Relaxed surfaces of Zr3Ni2Si3 (P-62m)

Miller indices refer to the conventional cell with roughly a = 6.2 Å, c = 3.8 Å. A slab's termination, or an adsorbate's site, needn't be the most stable one. Unless it was free, the lattice is the bulk crystal's, which may come from another functional.

A (11-21) slab (10 Ni, 15 Si and 15 Zr atoms), relaxed in r2SCAN with the first 11 atoms held:
40
Lattice="7.3428 0 0 -0.5729 7.3204 0 0 0 25.8199" pbc="T T F"
Si 2.791 3.018 11.026
Ni 6.77 4.674 12.363
Ni 4.131 7.114 12.363
Zr 5.039 2.529 12.684
Zr 2.128 5.221 12.684
Zr 0.062 0.067 12.936
Si 2.791 0.835 13.031
Si 0.615 2.848 13.031
Si 4.857 5.252 13.457
Ni 6.77 2.027 14.794
Ni 1.493 6.907 14.794
Ni 3 0.295 7.539
Ni 0.06 3.014 7.539
Zr 5.488 0.936 7.983
Si 0.886 0.958 8.01
Zr 0.505 5.545 7.983
Si 5.397 3.922 8.06
Si 3.489 5.686 8.06
Zr 2.743 2.966 8.194
Ni 4.764 2.531 9.855
Ni 2.152 4.947 9.855
Zr 3.015 0.327 10.206
Zr 0.091 3.031 10.206
Zr 4.833 5.226 10.52
Si 5.88 0.678 10.652
Si 0.217 5.915 10.652
Zr 4.734 0.105 15.07
Zr -0.265 4.728 15.07
Zr 2.128 2.301 15.352
Si 4.842 2.955 15.521
Si 2.569 5.058 15.521
Si 0.14 0.152 15.885
Ni 4.239 1.697 17.423
Ni 1.361 4.359 17.423
Zr 6.866 2.384 17.462
Zr 1.841 7.031 17.462
Zr 4.124 4.459 17.623
Si 6.729 5.412 17.817
Si 4.87 7.131 17.817
Si 2.203 2.383 18.197

A (10-10) slab (12 Ni, 18 Si and 18 Zr atoms), relaxed in r2SCAN with the first 20 atoms held:
48
Lattice="3.8946 0 0 0 12.4497 0 0 0 31.1726" pbc="T T F"
Zr 1.947 0.823 12.891
Si 0 4.824 12.891
Zr 1.947 7.048 12.891
Si 0 11.049 12.891
Si 0 2.257 14.373
Si 0 8.482 14.373
Ni 0 0 14.688
Ni 0 6.225 14.688
Zr 1.947 4.257 14.874
Zr 1.947 10.482 14.874
Zr 1.947 1.145 16.299
Zr 1.947 7.37 16.299
Ni 0 3.112 16.485
Ni 0 9.337 16.485
Si 0 5.369 16.8
Si 0 11.594 16.8
Si 0 1.711 18.282
Zr 1.947 3.935 18.282
Si 0 7.936 18.282
Zr 1.947 10.16 18.282
Si 0 1.531 7.62
Zr 1.947 3.587 7.707
Si 0 5.347 8.937
Si 0 11.727 8.928
Ni 0 9.44 9.17
Ni 0 3.105 9.325
Zr 1.947 1.16 9.63
Zr 1.947 7.347 9.566
Zr 1.947 10.52 10.787
Zr 1.947 4.273 10.933
Ni 0 0.017 11.125
Ni 0 6.258 11.071
Si 0 8.518 11.282
Si 0 2.296 11.473
Si 0 5.401 19.701
Si 0 11.621 19.895
Ni 0 3.123 20.047
Ni 0 9.361 20.11
Zr 1.947 7.382 20.242
Zr 1.947 1.172 20.379
Zr 1.947 4.264 21.544
Zr 1.947 10.446 21.61
Ni 0 6.212 21.846
Ni 0 0.095 22.005
Si 0 2.38 22.242
Si 0 8.452 22.245
Zr 1.947 6.691 23.47
Si 0 4.638 23.551

A (11-20) slab (8 Ni, 12 Si and 12 Zr atoms), relaxed in r2SCAN with the first 12 atoms held:
32
Lattice="3.8946 0 0 0 10.7817 0 0 0 26.594" pbc="T T F"
Si 0 0 11.158
Zr 1.947 1.983 11.724
Zr 1.947 8.799 11.724
Zr 1.947 5.391 12.046
Ni 0 3.594 12.869
Ni 0 7.188 12.869
Si 0 1.482 13.725
Si 0 9.3 13.725
Si 0 5.391 14.27
Zr 1.947 3.408 14.837
Zr 1.947 7.374 14.837
Zr 1.947 0 15.159
Si 0 1.537 7.55
Si 0 9.244 7.55
Zr 1.947 3.327 8.566
Zr 1.947 7.455 8.566
Zr 1.947 0 8.872
Si 0 5.391 8.872
Ni 0 1.743 9.779
Ni 0 9.039 9.779
Si 0 3.751 10.642
Si 0 7.031 10.642
Ni 0 1.79 16.036
Ni 0 8.991 16.036
Si 0 3.956 16.767
Si 0 6.826 16.767
Si 0 0 17.464
Zr 1.947 2.072 17.83
Zr 1.947 8.709 17.83
Zr 1.947 5.391 18.12
Ni 0 3.746 19.028
Ni 0 7.035 19.028

A (20-21) slab (20 Ni, 30 Si and 30 Zr atoms), relaxed in r2SCAN:
80
Lattice="6.2248 0 0 0 18.9454 0 0 0 26.0819" pbc="T T F"
Si 4.843 18.879 7.537
Zr 5.048 16.289 8.195
Zr 1.92 6.95 8.392
Ni 2.431 4.393 8.473
Ni 5.524 13.764 8.454
Zr 2.372 1.498 8.617
Si 0.849 18.117 8.626
Si 4.064 8.616 8.703
Zr 5.38 10.947 8.718
Ni 3.118 17.909 8.813
Ni 0.077 8.505 9.007
Si 0.4 3.601 9.147
Si 3.479 13.016 9.18
Si 1.145 12.792 9.335
Zr 1.911 15.481 9.282
Si 4.271 3.412 9.384
Zr 5.084 6.032 9.378
Zr 2.17 10.107 10.095
Zr 5.251 0.626 10.167
Ni -0.001 16.943 10.424
Ni 3.117 7.516 10.523
Si 3.947 16.782 10.686
Si 0.849 7.308 10.873
Zr 5.424 14.33 10.93
Ni 3.317 2.221 11.015
Si 1.125 2.315 11.049
Zr 2.329 4.868 10.969
Ni 0.213 11.72 11.075
Si 4.238 11.769 11.105
Zr 2.041 18.605 11.354
Zr 5.183 9.138 11.462
Si 1.438 15.898 11.903
Si 4.557 6.445 11.985
Zr 5.258 3.733 12.301
Zr 2.155 13.211 12.278
Ni 0.104 1.171 12.628
Ni 3.203 10.611 12.653
Si 4.066 1.039 12.802
Si 0.964 10.51 12.818
Zr 5.438 17.471 12.973
Zr 2.326 8.014 13.109
Si 0.954 5.5 13.28
Si 4.076 14.974 13.264
Ni 0.09 14.874 13.429
Ni 3.216 5.368 13.454
Zr 2.146 2.806 13.781
Zr 5.267 12.274 13.804
Si 1.444 0.095 14.097
Si 4.551 9.587 14.179
Zr 2.07 16.346 14.62
Zr 5.154 6.88 14.728
Si 4.237 4.225 15.033
Si 1.126 13.715 14.977
Ni 3.326 13.765 15.007
Zr 5.441 1.671 15.113
Ni 0.205 4.319 15.067
Zr 2.311 11.155 15.152
Si 3.961 18.177 15.209
Si 0.835 8.702 15.396
Ni 0.005 17.969 15.559
Ni 3.112 8.542 15.658
Zr 2.139 5.914 15.915
Zr 5.282 15.378 15.987
Zr 1.971 0.508 16.704
Si 1.159 3.127 16.697
Si 4.257 12.693 16.747
Zr 5.023 10.004 16.8
Si 3.512 2.938 16.934
Si 0.366 12.469 16.902
Ni 3.189 16.98 17.075
Ni 0.005 7.575 17.268
Zr 2.268 14.538 17.363
Si 0.952 16.868 17.379
Zr 5.484 5.041 17.465
Si 3.961 7.368 17.456
Ni 5.543 2.146 17.609
Ni 2.412 11.72 17.628
Zr 5.033 18.535 17.69
Zr 1.936 9.196 17.887
Si 1.73 6.606 18.545

A (21-30) slab (12 Ni, 18 Si and 18 Zr atoms), relaxed in r2SCAN with the first 16 atoms held:
48
Lattice="3.8946 0 0 0 16.4694 0 0 0 26.3354" pbc="T T F"
Zr 1.947 11.02 11.575
Si 0 5.558 11.721
Si 0 1.617 11.925
Zr 1.947 7.613 11.903
Ni 0 12.94 12.044
Si 0 15.176 12.485
Zr 1.947 3.718 12.652
Ni 0 9.411 12.723
Zr 1.947 0.433 13.613
Si 0 11.44 13.759
Zr 1.947 13.495 13.941
Si 0 7.499 13.962
Ni 0 2.353 14.081
Si 0 4.588 14.522
Zr 1.947 9.6 14.69
Ni 0 15.293 14.76
Zr 1.947 15.814 7.757
Ni 0 1.258 7.944
Si 0 6.267 7.874
Zr 1.947 12.421 8.016
Si 0 3.53 8.371
Ni 0 14.247 8.414
Si 0 10.468 8.547
Zr 1.947 8.313 8.584
Zr 1.947 5.143 9.585
Si 0 16.228 9.726
Zr 1.947 1.846 9.804
Si 0 12.494 9.902
Ni 0 6.996 10.005
Si 0 9.118 10.524
Zr 1.947 14.41 10.641
Ni 0 3.537 10.681
Si 0 0.822 15.618
Zr 1.947 6.316 15.613
Si 0 13.477 16.122
Ni 0 8.393 16.151
Zr 1.947 2.605 16.399
Si 0 10.726 16.433
Zr 1.947 15.563 16.678
Ni 0 4.691 16.8
Zr 1.947 12.323 17.678
Si 0 6.805 17.783
Zr 1.947 8.96 17.82
Si 0 0.774 17.966
Ni 0 14.653 18.146
Si 0 3.089 18.502
Zr 1.947 5.013 18.612
Ni 0 10.725 18.704
